Relaxed structures from a DFT study of Sn substituting for Ni at the (110) twin boundary in MnP-type NiSi

They can include metastable forms and reference structures, such as a clean host or a free molecule. Learned potentials proposed many of the starting structures, and made any amorphous part.

A periodic cell (Ni47Si48Sn), relaxed in r2SCAN:
96
Lattice="10.2221 0 0 0 10.034 0 0 0 11.1379" pbc="T T T"
Si 0.915 0.839 0.431
Si 0.906 4.197 0.445
Si 0.906 7.515 0.444
Si 6.018 0.839 0.455
Si 6.001 4.195 0.453
Si 6.001 7.516 0.453
Ni 2.522 2.518 1.019
Ni 7.607 2.59 1.019
Ni 2.513 5.857 1.038
Ni 7.606 9.123 1.019
Ni 2.523 9.195 1.019
Ni 7.622 5.856 1.052
Ni 5.073 2.499 1.728
Ni 10.192 2.518 1.712
Ni 5.073 5.855 1.723
Ni 10.182 5.854 1.729
Ni 5.073 9.211 1.728
Ni 10.193 9.19 1.711
Si 8.363 0.838 2.119
Si 3.459 0.839 2.308
Si 3.518 4.214 2.281
Si 8.583 4.199 2.331
Si 3.518 7.498 2.281
Si 8.583 7.512 2.33
Si 1.786 2.681 3.158
Si 1.642 5.856 3.229
Si 6.738 5.854 3.228
Si 1.786 9.031 3.159
Si 6.748 2.526 3.255
Si 6.748 9.183 3.255
Sn 0.025 0.839 3.833
Ni 5.134 0.839 3.835
Ni 0.049 4.197 3.834
Ni 5.153 4.179 3.839
Ni 0.05 7.516 3.833
Ni 5.152 7.534 3.839
Ni 2.544 0.838 4.495
Ni 7.687 0.836 4.5
Ni 2.618 4.236 4.532
Ni 7.672 4.218 4.523
Ni 2.619 7.475 4.531
Ni 7.671 7.489 4.523
Si 4.188 2.509 5.098
Si 4.226 5.855 5.117
Si 9.307 5.855 5.118
Si 4.188 9.202 5.098
Si 9.234 2.728 5.272
Si 9.232 8.981 5.27
Si 5.996 0.839 6.028
Si 0.932 4.202 6.046
Si 5.997 4.187 6.043
Si 0.933 7.51 6.046
Si 5.996 7.525 6.043
Si 1.073 0.84 6.355
Ni 2.537 2.564 6.63
Ni 2.523 5.856 6.629
Ni 7.612 5.857 6.629
Ni 2.537 9.15 6.63
Ni 7.565 2.511 6.667
Ni 7.565 9.201 6.667
Ni 5.06 2.51 7.307
Ni 5.068 5.855 7.314
Ni 10.175 5.854 7.308
Ni 5.059 9.201 7.307
Ni 10.173 2.544 7.356
Ni 10.174 9.165 7.354
Si 3.467 0.84 7.883
Si 8.557 0.838 7.907
Si 3.473 4.202 7.911
Si 8.559 4.198 7.914
Si 3.474 7.511 7.91
Si 8.56 7.513 7.914
Si 1.653 2.524 8.84
Si 6.734 2.512 8.85
Si 1.637 5.855 8.821
Si 6.748 5.854 8.821
Si 1.653 9.187 8.839
Si 6.734 9.197 8.85
Ni 0.035 0.839 9.397
Ni 5.145 0.839 9.405
Ni 0.036 4.196 9.405
Ni 5.151 4.19 9.406
Ni 0.037 7.517 9.403
Ni 5.151 7.522 9.406
Ni 2.603 0.837 10.079
Ni 7.703 0.837 10.101
Ni 2.599 4.19 10.092
Ni 7.698 4.196 10.092
Ni 2.599 7.519 10.091
Ni 7.698 7.512 10.092
Si 4.207 2.513 10.662
Si 9.307 2.522 10.655
Si 4.191 5.855 10.663
Si 9.306 5.855 10.675
Si 4.207 9.197 10.662
Si 9.307 9.186 10.655

A periodic cell (Ni71Si72Sn), relaxed in r2SCAN with the first 24 atoms held:
144
Lattice="5.5689 6.1081 0 -5.5689 6.1081 0 0 0 25.0817" pbc="T T T"
Ni -0.311 5.533 0.007
Ni -0.311 11.641 0.007
Si -0.963 3.313 0.412
Si -0.963 9.421 0.412
Si -1.763 7.01 0.972
Si 3.806 7.011 0.972
Ni 0.387 1.621 1.335
Ni -2.457 4.832 1.305
Ni 3.112 4.832 1.305
Ni 0.387 7.729 1.335
Si -4.619 5.471 1.932
Si 0.95 5.47 1.932
Si -1.834 2.417 23.15
Si -1.834 8.524 23.15
Ni -2.398 4.675 23.747
Ni 3.171 4.675 23.747
Ni 0.327 1.778 23.777
Ni 0.327 7.886 23.777
Si 1.022 3.957 24.109
Si 1.022 10.065 24.109
Si -3.747 6.367 24.67
Si 1.822 6.367 24.67
Ni -3.096 8.587 25.075
Ni 2.473 8.587 25.075
Si 1.881 3.09 2.223
Si 1.885 9.198 2.221
Ni -0.351 3.775 2.719
Ni -0.354 9.885 2.713
Ni -3.118 6.916 2.858
Ni 2.451 6.918 2.852
Si -0.91 1.553 3.255
Si -0.911 7.664 3.251
Si -1.835 5.2 3.609
Si 3.726 5.199 3.608
Ni 0.35 5.963 4.145
Ni -2.431 2.977 4.171
Ni -5.221 5.956 4.151
Ni -2.441 9.085 4.164
Si 0.951 3.715 4.619
Si 0.965 9.81 4.596
Si -3.717 7.394 5.07
Si 1.853 7.398 5.066
Ni -0.336 2.024 5.496
Ni -3.113 5.148 5.529
Ni 2.441 5.154 5.538
Ni -0.338 8.132 5.493
Si -0.924 5.876 6.046
Si 4.629 5.883 6.037
Si -1.836 3.439 6.407
Si -1.887 9.526 6.379
Ni 0.361 10.285 6.841
Ni 0.349 4.164 6.909
Ni -2.437 7.278 6.977
Ni 3.132 7.278 6.973
Si 0.927 1.903 7.406
Si 0.927 8.025 7.408
Si -3.713 5.573 7.816
Si 1.824 5.604 7.842
Ni 2.414 3.338 8.334
Ni -0.334 6.334 8.307
Ni 5.232 6.307 8.313
Ni 2.453 9.444 8.283
Si -1.022 10.173 8.614
Si -0.931 4.115 8.83
Si 3.699 7.736 9.232
Si -1.821 7.793 9.251
Ni 0.332 2.422 9.634
Ni 3.124 5.509 9.736
Ni -2.37 5.573 9.73
Ni 0.35 8.556 9.655
Si -4.462 6.408 10.116
Si 0.894 6.208 10.273
Si 2.146 9.826 10.495
Si 1.827 3.827 10.611
Ni -0.348 4.461 11.19
Ni -3.11 7.721 11.234
Ni 2.388 7.657 11.174
Sn -0.341 10.691 11.16
Si -0.971 2.259 11.538
Si -0.956 8.196 11.616
Si -1.874 5.892 12.172
Si 3.544 6.148 12.351
Ni 3.123 3.723 12.533
Ni 0.274 0.628 12.602
Ni -2.5 3.667 12.557
Ni 0.325 6.659 12.591
Si 0.993 2.806 12.999
Si 0.989 8.84 13.146
Si -3.824 5.213 13.579
Si 1.715 5.153 13.609
Ni -0.415 4.47 13.9
Ni -3.123 7.367 13.881
Ni -0.385 10.582 13.942
Ni 2.416 7.35 13.985
Si -0.962 6.738 14.515
Si 4.609 6.727 14.554
Si -1.902 3.015 14.815
Si -1.899 9.116 14.805
Ni 0.338 2.322 15.305
Ni -2.462 5.29 15.448
Ni 0.345 8.421 15.37
Ni 3.095 5.279 15.469
Si 0.872 4.541 15.865
Si 0.908 10.663 15.869
Si -3.726 7.026 16.214
Si 1.83 7.002 16.276
Ni -0.364 6.271 16.75
Ni 2.426 3.139 16.771
Ni 5.212 6.269 16.753
Ni 2.436 9.25 16.787
Si -0.948 2.423 17.229
Si -0.965 8.535 17.245
Si -1.872 4.854 17.67
Si 3.694 4.851 17.677
Ni 0.329 4.131 18.112
Ni 0.329 10.235 18.109
Ni -2.463 7.118 18.162
Ni 3.115 7.121 18.177
Si -4.657 6.404 18.649
Si 0.907 6.401 18.66
Si 1.85 2.736 19.035
Si 1.847 8.841 19.042
Ni -0.346 2.019 19.526
Ni -0.349 8.128 19.532
Ni -3.136 5.005 19.572
Ni 2.433 5.006 19.581
Si -0.937 4.28 20.016
Si -0.936 10.387 20.016
Si -1.851 6.706 20.452
Si 3.722 6.706 20.457
Ni -2.445 2.857 20.935
Ni -5.231 5.987 20.902
Ni 0.336 5.986 20.908
Ni -2.446 8.964 20.934
Si 0.928 2.107 21.461
Si 0.929 8.215 21.466
Si -3.692 4.583 21.821
Si 1.877 4.582 21.823
Ni -0.331 3.843 22.23
Ni -0.332 9.952 22.229
Ni -3.136 6.813 22.365
Ni 2.434 6.812 22.366
Si -0.899 6.136 22.857
Si 4.672 6.136 22.855

A periodic cell (Ni71Si72Sn), relaxed in r2SCAN with the first 24 atoms held:
144
Lattice="5.5689 6.1081 0 -5.5689 6.1081 0 0 0 25.0817" pbc="T T T"
Ni -0.311 5.533 0.007
Ni -0.311 11.641 0.007
Si -0.963 3.313 0.412
Si -0.963 9.421 0.412
Si -1.763 7.01 0.972
Si 3.806 7.011 0.972
Ni 0.387 1.621 1.335
Ni -2.457 4.832 1.305
Ni 3.112 4.832 1.305
Ni 0.387 7.729 1.335
Si -4.619 5.471 1.932
Si 0.95 5.47 1.932
Si -1.834 2.417 23.15
Si -1.834 8.524 23.15
Ni -2.398 4.675 23.747
Ni 3.171 4.675 23.747
Ni 0.327 1.778 23.777
Ni 0.327 7.886 23.777
Si 1.022 3.957 24.109
Si 1.022 10.065 24.109
Si -3.747 6.367 24.67
Si 1.822 6.367 24.67
Ni -3.096 8.587 25.075
Ni 2.473 8.587 25.075
Si 1.883 3.087 2.221
Si 1.889 9.194 2.22
Ni -0.355 3.769 2.713
Ni -0.352 9.876 2.706
Ni -3.118 6.91 2.859
Ni 2.452 6.911 2.855
Si -0.907 1.544 3.261
Si -0.911 7.655 3.257
Si -1.845 5.185 3.612
Si 3.727 5.185 3.599
Ni 0.342 5.942 4.144
Ni -2.437 2.961 4.174
Ni -5.228 5.938 4.159
Ni -2.446 9.07 4.168
Si 0.935 3.678 4.612
Si 0.961 9.786 4.588
Si -3.718 7.375 5.074
Si 1.849 7.376 5.073
Ni -0.35 1.997 5.513
Ni -3.122 5.123 5.537
Ni 2.433 5.118 5.511
Ni -0.342 8.107 5.5
Si -0.938 5.84 6.041
Si 4.618 5.862 6.048
Si -1.893 3.393 6.428
Si -1.883 9.508 6.402
Ni 0.375 10.277 6.814
Ni 0.298 4.085 6.905
Ni -2.441 7.237 6.979
Ni 3.115 7.24 7
Si 0.937 1.845 7.416
Si 0.909 7.982 7.428
Si 1.738 5.546 7.7
Si -3.709 5.552 7.865
Ni 2.458 3.279 8.35
Ni 5.241 6.238 8.34
Ni -0.37 6.25 8.318
Ni 2.405 9.424 8.342
Si -0.775 9.941 8.665
Si -0.917 4.049 8.885
Si 3.736 7.845 9.199
Si -1.897 7.658 9.283
Ni 0.32 2.24 9.634
Ni 0.355 8.365 9.694
Ni -2.443 5.418 9.812
Sn 3.231 5.368 9.928
Si -4.657 6.082 10.333
Si 0.623 6.163 10.398
Si 1.842 9.799 10.643
Si 1.651 3.56 10.773
Ni -3.152 7.531 11.225
Ni 2.414 7.517 11.192
Ni -0.422 4.333 11.264
Ni -0.273 10.461 11.396
Si -1.01 2.132 11.59
Si -1.008 8.291 11.598
Si -1.839 5.866 12.191
Si 3.798 5.904 12.495
Ni 0.344 0.59 12.604
Ni -2.486 3.621 12.579
Ni 3.074 3.638 12.608
Ni 0.299 6.712 12.629
Si 0.953 8.93 13.021
Si 0.922 2.792 13.082
Si -3.798 5.207 13.575
Si 1.717 5.212 13.579
Ni -0.408 4.515 13.949
Ni -3.11 7.395 13.903
Ni 2.468 7.4 13.89
Ni -0.388 10.631 13.972
Si -0.963 6.769 14.536
Si 4.653 6.806 14.59
Si -1.9 3.051 14.832
Si -1.895 9.147 14.833
Ni 0.347 8.473 15.327
Ni 0.355 2.391 15.37
Ni 3.115 5.34 15.447
Ni -2.457 5.335 15.466
Si 0.91 4.611 15.879
Si 0.914 10.707 15.88
Si -3.711 7.07 16.238
Si 1.852 7.068 16.231
Ni 2.439 3.187 16.791
Ni -0.349 6.319 16.758
Ni 5.225 6.314 16.769
Ni 2.436 9.289 16.79
Si -0.947 8.576 17.239
Si -0.955 2.47 17.259
Si -1.86 4.895 17.679
Si 3.707 4.895 17.673
Ni 0.341 4.165 18.12
Ni 0.339 10.272 18.117
Ni -2.443 7.154 18.175
Ni 3.119 7.153 18.177
Si -4.639 6.437 18.66
Si 0.925 6.436 18.654
Si 1.855 2.762 19.043
Si 1.852 8.872 19.044
Ni -0.339 2.045 19.538
Ni -0.34 8.153 19.53
Ni -3.128 5.032 19.584
Ni 2.44 5.033 19.579
Si -0.933 4.301 20.02
Si -0.933 10.41 20.019
Si -1.839 6.728 20.459
Si 3.729 6.726 20.46
Ni -2.441 2.875 20.937
Ni -5.226 6.004 20.907
Ni 0.344 6.003 20.905
Ni -2.439 8.983 20.936
Si 0.937 2.121 21.468
Si 0.933 8.228 21.466
Si -3.695 4.592 21.825
Si 1.876 4.593 21.823
Ni -0.331 3.85 22.231
Ni -0.333 9.959 22.23
Ni -3.134 6.818 22.364
Ni 2.433 6.819 22.364
Si -0.897 6.139 22.856
Si 4.67 6.139 22.857

A periodic cell (Ni71Si72Sn), relaxed in r2SCAN with the first 24 atoms held:
144
Lattice="5.5689 6.1081 0 -5.5689 6.1081 0 0 0 25.0817" pbc="T T T"
Ni -0.311 5.533 0.007
Ni -0.311 11.641 0.007
Si -0.963 3.313 0.412
Si -0.963 9.421 0.412
Si -1.763 7.01 0.972
Si 3.806 7.011 0.972
Ni 0.387 1.621 1.335
Ni -2.457 4.832 1.305
Ni 3.112 4.832 1.305
Ni 0.387 7.729 1.335
Si -4.619 5.471 1.932
Si 0.95 5.47 1.932
Si -1.834 2.417 23.15
Si -1.834 8.524 23.15
Ni -2.398 4.675 23.747
Ni 3.171 4.675 23.747
Ni 0.327 1.778 23.777
Ni 0.327 7.886 23.777
Si 1.022 3.957 24.109
Si 1.022 10.065 24.109
Si -3.747 6.367 24.67
Si 1.822 6.367 24.67
Ni -3.096 8.587 25.075
Ni 2.473 8.587 25.075
Si 1.887 3.088 2.23
Si 1.885 9.198 2.226
Ni -0.348 3.771 2.72
Ni -0.348 9.88 2.724
Ni 2.453 6.916 2.849
Ni -3.118 6.917 2.851
Si -0.909 1.554 3.259
Si -0.914 7.662 3.256
Si -1.84 5.194 3.605
Si 3.727 5.193 3.606
Ni -5.219 5.953 4.141
Ni 0.353 5.957 4.137
Ni -2.433 2.975 4.175
Ni -2.436 9.081 4.184
Si 0.954 3.707 4.625
Si 0.958 9.814 4.624
Si -3.724 7.388 5.056
Si 1.855 7.388 5.056
Ni -0.333 2.022 5.506
Ni -3.115 5.14 5.535
Ni 2.45 5.14 5.535
Ni -0.336 8.132 5.496
Si -0.918 5.852 6.024
Si 4.635 5.857 6.02
Si -1.846 3.434 6.421
Si -1.855 9.541 6.436
Ni 0.359 4.158 6.919
Ni -2.422 7.268 6.935
Ni 0.343 10.268 6.914
Ni 3.142 7.276 6.955
Si 0.958 1.92 7.412
Si 0.966 8.011 7.378
Si -3.725 5.594 7.818
Si 1.879 5.571 7.832
Ni 5.205 6.337 8.247
Ni -0.292 6.27 8.271
Ni 2.457 9.455 8.318
Ni 2.463 3.329 8.374
Si -0.954 4.087 8.834
Si -0.925 10.222 8.865
Si -1.682 7.772 9.07
Si 3.693 7.755 9.223
Ni 0.327 2.388 9.63
Ni 0.429 8.512 9.572
Ni -2.45 5.523 9.71
Ni 3.151 5.541 9.746
Si -4.848 6.049 10.164
Si 0.87 6.251 10.29
Si 1.774 3.962 10.558
Si 1.873 9.915 10.624
Ni -0.358 4.429 11.151
Ni 2.434 7.648 11.172
Ni -0.364 10.572 11.235
Sn -3.17 7.574 11.252
Si -0.684 8.406 11.545
Si -0.964 2.231 11.554
Si 3.679 5.92 12.127
Si -1.678 5.757 12.366
Ni 3.051 3.635 12.499
Ni 0.251 0.567 12.575
Ni -2.47 3.636 12.566
Ni 0.369 6.712 12.607
Si 1.025 8.917 13.128
Si 0.863 2.813 13.2
Si -3.858 5.196 13.545
Si 1.781 5.194 13.571
Ni -3.173 7.376 13.94
Ni 2.489 7.364 13.892
Ni -0.417 10.592 13.938
Ni -0.401 4.515 13.967
Si 4.628 6.738 14.532
Si -0.973 6.782 14.535
Si -1.891 3.01 14.836
Si -1.923 9.141 14.795
Ni 0.33 8.45 15.348
Ni 0.332 2.347 15.409
Ni -2.476 5.303 15.435
Ni 3.112 5.307 15.46
Si 0.922 4.589 15.882
Si 0.888 10.682 15.854
Si 1.848 7.043 16.224
Si -3.73 7.022 16.262
Ni -0.363 6.29 16.741
Ni 2.431 3.151 16.785
Ni 5.211 6.286 16.759
Ni 2.419 9.27 16.779
Si -0.964 8.552 17.244
Si -0.982 2.443 17.27
Si -1.881 4.877 17.664
Si 3.696 4.866 17.675
Ni 0.325 4.14 18.108
Ni 0.328 10.252 18.109
Ni -2.457 7.135 18.182
Ni 3.103 7.127 18.175
Si 0.905 6.412 18.648
Si -4.659 6.414 18.662
Si 1.842 2.747 19.043
Si 1.842 8.855 19.038
Ni -0.351 2.029 19.538
Ni -0.349 8.136 19.531
Ni -3.137 5.016 19.58
Ni 2.43 5.017 19.578
Si -0.941 4.288 20.014
Si -0.938 10.395 20.016
Si -1.847 6.713 20.46
Si 3.719 6.711 20.46
Ni -2.449 2.862 20.934
Ni -5.232 5.991 20.908
Ni 0.336 5.992 20.902
Ni -2.447 8.973 20.935
Si 0.929 2.111 21.469
Si 0.927 8.219 21.464
Si -3.694 4.585 21.823
Si 1.874 4.587 21.822
Ni -0.334 3.846 22.229
Ni -0.333 9.954 22.23
Ni -3.137 6.814 22.366
Ni 2.431 6.815 22.365
Si -0.898 6.137 22.856
Si 4.669 6.138 22.858

A periodic cell (Ni71Si72Sn), relaxed in r2SCAN with the first 24 atoms held:
144
Lattice="5.5689 6.1081 0 -5.5689 6.1081 0 0 0 25.0817" pbc="T T T"
Ni -0.311 5.533 0.007
Ni -0.311 11.641 0.007
Si -0.963 3.313 0.412
Si -0.963 9.421 0.412
Si -1.763 7.01 0.972
Si 3.806 7.011 0.972
Ni 0.387 1.621 1.335
Ni -2.457 4.832 1.305
Ni 3.112 4.832 1.305
Ni 0.387 7.729 1.335
Si -4.619 5.471 1.932
Si 0.95 5.47 1.932
Si -1.834 2.417 23.15
Si -1.834 8.524 23.15
Ni -2.398 4.675 23.747
Ni 3.171 4.675 23.747
Ni 0.327 1.778 23.777
Ni 0.327 7.886 23.777
Si 1.022 3.957 24.109
Si 1.022 10.065 24.109
Si -3.747 6.367 24.67
Si 1.822 6.367 24.67
Ni -3.096 8.587 25.075
Ni 2.473 8.587 25.075
Si 1.883 3.089 2.223
Si 1.884 9.196 2.224
Ni -0.351 3.769 2.717
Ni -0.348 9.876 2.725
Ni -3.117 6.91 2.844
Ni 2.453 6.909 2.844
Si -0.912 7.651 3.25
Si -0.912 1.545 3.251
Si -1.85 5.182 3.614
Si 3.721 5.183 3.615
Ni -5.225 5.937 4.138
Ni 0.345 5.937 4.139
Ni -2.439 2.962 4.171
Ni -2.44 9.068 4.169
Si 0.951 3.69 4.621
Si 0.949 9.803 4.635
Si -3.724 7.368 5.042
Si 1.855 7.367 5.04
Ni -0.347 2.001 5.484
Ni 2.449 5.114 5.547
Ni -0.343 8.108 5.479
Ni -3.123 5.115 5.553
Si -0.927 5.835 6.029
Si 4.652 5.83 6.04
Si -1.849 3.408 6.421
Si -1.845 9.516 6.411
Ni 0.342 4.133 6.912
Ni -2.439 7.247 6.929
Ni 3.141 7.247 6.936
Ni 0.335 10.229 6.952
Si 0.966 7.967 7.338
Si 0.933 1.857 7.364
Si -3.726 5.565 7.846
Si 1.852 5.562 7.843
Ni 2.433 3.3 8.287
Ni -0.327 6.274 8.27
Ni 5.225 6.275 8.295
Ni 2.448 9.428 8.318
Si -0.954 4.074 8.843
Si -0.968 10.202 8.88
Si -1.855 7.705 9.137
Si 3.68 7.693 9.175
Ni 0.393 8.49 9.473
Ni 0.309 2.3 9.55
Ni -2.444 5.488 9.751
Ni 3.11 5.496 9.787
Si -4.67 6.176 10.275
Si 0.879 6.217 10.277
Si 1.662 3.808 10.383
Si 1.796 9.93 10.589
Ni -3.101 7.653 11.055
Ni 2.384 7.716 11.088
Ni -0.383 4.5 11.181
Si -0.777 8.231 11.3
Ni -0.36 10.573 11.278
Si -0.992 2.313 11.435
Si -1.87 5.991 12.111
Si 3.731 6.197 12.079
Ni 0.3 0.634 12.512
Sn 3.092 3.601 12.548
Ni -2.476 3.749 12.517
Ni 0.283 6.778 12.573
Si 0.947 9.045 12.976
Si 0.559 2.73 13.246
Si -3.787 5.323 13.57
Si 1.676 5.421 13.671
Ni 2.455 7.517 13.83
Ni -3.17 7.544 13.934
Ni -0.43 4.619 13.977
Ni -0.34 10.69 14.023
Si -0.999 6.847 14.493
Si 4.602 6.826 14.497
Si -1.919 3.118 14.818
Si -1.805 9.202 15.029
Ni 0.366 8.513 15.32
Ni 0.315 2.415 15.459
Ni -2.452 5.399 15.472
Ni 3.122 5.371 15.48
Si 0.925 4.636 15.895
Si 0.946 10.765 15.889
Si 1.854 7.102 16.229
Si -3.731 7.098 16.276
Ni -0.35 6.349 16.74
Ni 2.433 3.213 16.849
Ni 5.211 6.348 16.756
Ni 2.426 9.321 16.794
Si -0.993 2.495 17.294
Si -0.91 8.577 17.298
Si -1.865 4.931 17.679
Si 3.718 4.927 17.692
Ni 0.331 4.182 18.123
Ni 0.342 10.305 18.129
Ni -2.452 7.182 18.198
Ni 3.102 7.175 18.189
Si -4.658 6.457 18.666
Si 0.911 6.452 18.651
Si 1.833 2.776 19.074
Si 1.844 8.897 19.052
Ni -0.354 2.061 19.555
Ni 2.43 5.047 19.58
Ni -3.135 5.054 19.589
Ni -0.343 8.169 19.558
Si -0.944 4.318 20.02
Si -0.942 10.425 20.026
Si -1.841 6.738 20.472
Si 3.721 6.734 20.468
Ni -2.444 2.885 20.941
Ni -5.232 6.013 20.914
Ni 0.339 6.013 20.906
Ni -2.443 8.994 20.947
Si 0.933 2.128 21.48
Si 0.937 8.238 21.477
Si -3.699 4.6 21.827
Si 1.869 4.602 21.825
Ni -0.336 3.858 22.231
Ni -0.335 9.965 22.235
Ni -3.14 6.822 22.371
Ni 2.43 6.822 22.369
Si -0.9 6.142 22.859
Si 4.666 6.143 22.862

A periodic cell (Ni71Si72Sn), relaxed in r2SCAN with the first 24 atoms held:
144
Lattice="5.5689 6.1081 0 -5.5689 6.1081 0 0 0 25.0817" pbc="T T T"
Ni -0.311 5.533 0.007
Ni -0.311 11.641 0.007
Si -0.963 3.313 0.412
Si -0.963 9.421 0.412
Si -1.763 7.01 0.972
Si 3.806 7.011 0.972
Ni 0.387 1.621 1.335
Ni -2.457 4.832 1.305
Ni 3.112 4.832 1.305
Ni 0.387 7.729 1.335
Si -4.619 5.471 1.932
Si 0.95 5.47 1.932
Si -1.834 2.417 23.15
Si -1.834 8.524 23.15
Ni -2.398 4.675 23.747
Ni 3.171 4.675 23.747
Ni 0.327 1.778 23.777
Ni 0.327 7.886 23.777
Si 1.022 3.957 24.109
Si 1.022 10.065 24.109
Si -3.747 6.367 24.67
Si 1.822 6.367 24.67
Ni -3.096 8.587 25.075
Ni 2.473 8.587 25.075
Si 1.886 3.088 2.229
Si 1.879 9.197 2.228
Ni -0.353 3.769 2.724
Ni -0.355 9.88 2.723
Ni -3.115 6.909 2.839
Ni 2.445 6.909 2.853
Si -0.918 1.538 3.247
Si -0.909 7.655 3.259
Si -1.859 5.176 3.621
Si 3.711 5.182 3.624
Ni -5.235 5.929 4.149
Ni -2.455 2.951 4.176
Ni 0.334 5.929 4.151
Ni -2.439 9.07 4.185
Si 0.948 3.683 4.624
Si 0.93 9.788 4.637
Si -3.686 7.34 5.026
Si 1.829 7.359 5.064
Ni -0.359 1.986 5.469
Ni -0.361 8.092 5.511
Ni -3.133 5.102 5.56
Ni 2.44 5.103 5.567
Si -0.935 5.817 6.052
Si 4.639 5.826 6.065
Si -1.89 3.364 6.416
Si -1.861 9.503 6.456
Ni 0.337 4.097 6.913
Ni 0.327 10.22 6.934
Ni -2.429 7.218 6.996
Ni 3.102 7.22 6.952
Si 0.994 1.816 7.243
Si 0.89 7.945 7.417
Si -3.749 5.535 7.892
Si 1.837 5.505 7.875
Ni -0.35 6.247 8.342
Ni 2.37 9.383 8.339
Ni 2.446 3.248 8.381
Ni 5.221 6.264 8.361
Si -1.12 4.143 8.697
Si -0.907 10.104 8.891
Si 3.342 7.528 9.217
Si -1.873 7.644 9.286
Sn 0.288 2.256 9.719
Ni 0.328 8.356 9.684
Ni 3.141 5.369 9.793
Ni -2.461 5.422 9.859
Si 0.817 6.038 10.328
Si -4.636 5.892 10.398
Si 1.874 9.721 10.653
Si 1.947 3.84 10.834
Ni -3.166 7.529 11.238
Ni 2.336 7.471 11.241
Ni -0.326 10.359 11.297
Ni -0.33 4.283 11.361
Si -1.023 8.22 11.598
Si -1.211 2.091 11.954
Si 3.758 5.775 12.11
Si -1.816 5.863 12.201
Ni 0.322 0.581 12.588
Ni -2.517 3.696 12.638
Ni 0.31 6.693 12.613
Ni 3.134 3.614 12.677
Si 0.96 2.837 13.029
Si 0.917 8.944 13.015
Si -3.812 5.265 13.607
Si 1.798 5.264 13.589
Ni -3.103 7.434 13.903
Ni 2.509 7.467 13.86
Ni -0.358 4.55 13.971
Ni -0.386 10.656 13.953
Si -0.94 6.793 14.527
Si 4.658 6.801 14.525
Si -1.866 3.087 14.855
Si -1.866 9.169 14.87
Ni 0.36 8.499 15.329
Ni 0.363 2.408 15.358
Ni -2.444 5.37 15.466
Ni 3.142 5.38 15.454
Si 0.943 4.631 15.88
Si 0.915 10.727 15.879
Si -3.711 7.094 16.234
Si 1.869 7.096 16.217
Ni 2.453 3.206 16.8
Ni -0.332 6.336 16.752
Ni 5.233 6.341 16.759
Ni 2.446 9.312 16.791
Si -0.933 8.588 17.247
Si -0.94 2.483 17.253
Si -1.844 4.91 17.674
Si 3.727 4.913 17.675
Ni 0.353 4.178 18.117
Ni 0.351 10.288 18.121
Ni -2.436 7.163 18.169
Ni 3.13 7.165 18.165
Si -4.632 6.448 18.655
Si 0.936 6.447 18.651
Si 1.862 2.77 19.044
Si 1.862 8.88 19.042
Ni -0.333 2.052 19.534
Ni -0.332 8.159 19.53
Ni -3.12 5.041 19.578
Ni 2.448 5.042 19.577
Si -0.926 4.308 20.017
Si -0.927 10.416 20.019
Si -1.833 6.735 20.456
Si 3.735 6.735 20.456
Ni -2.435 2.882 20.936
Ni -5.22 6.01 20.905
Ni 0.349 6.01 20.904
Ni -2.434 8.99 20.937
Si 0.941 2.126 21.467
Si 0.94 8.234 21.465
Si -3.692 4.595 21.823
Si 1.877 4.596 21.822
Ni -0.33 3.853 22.229
Ni -0.33 9.961 22.231
Ni -3.132 6.819 22.361
Ni 2.436 6.82 22.361
Si -0.897 6.14 22.855
Si 4.671 6.14 22.855
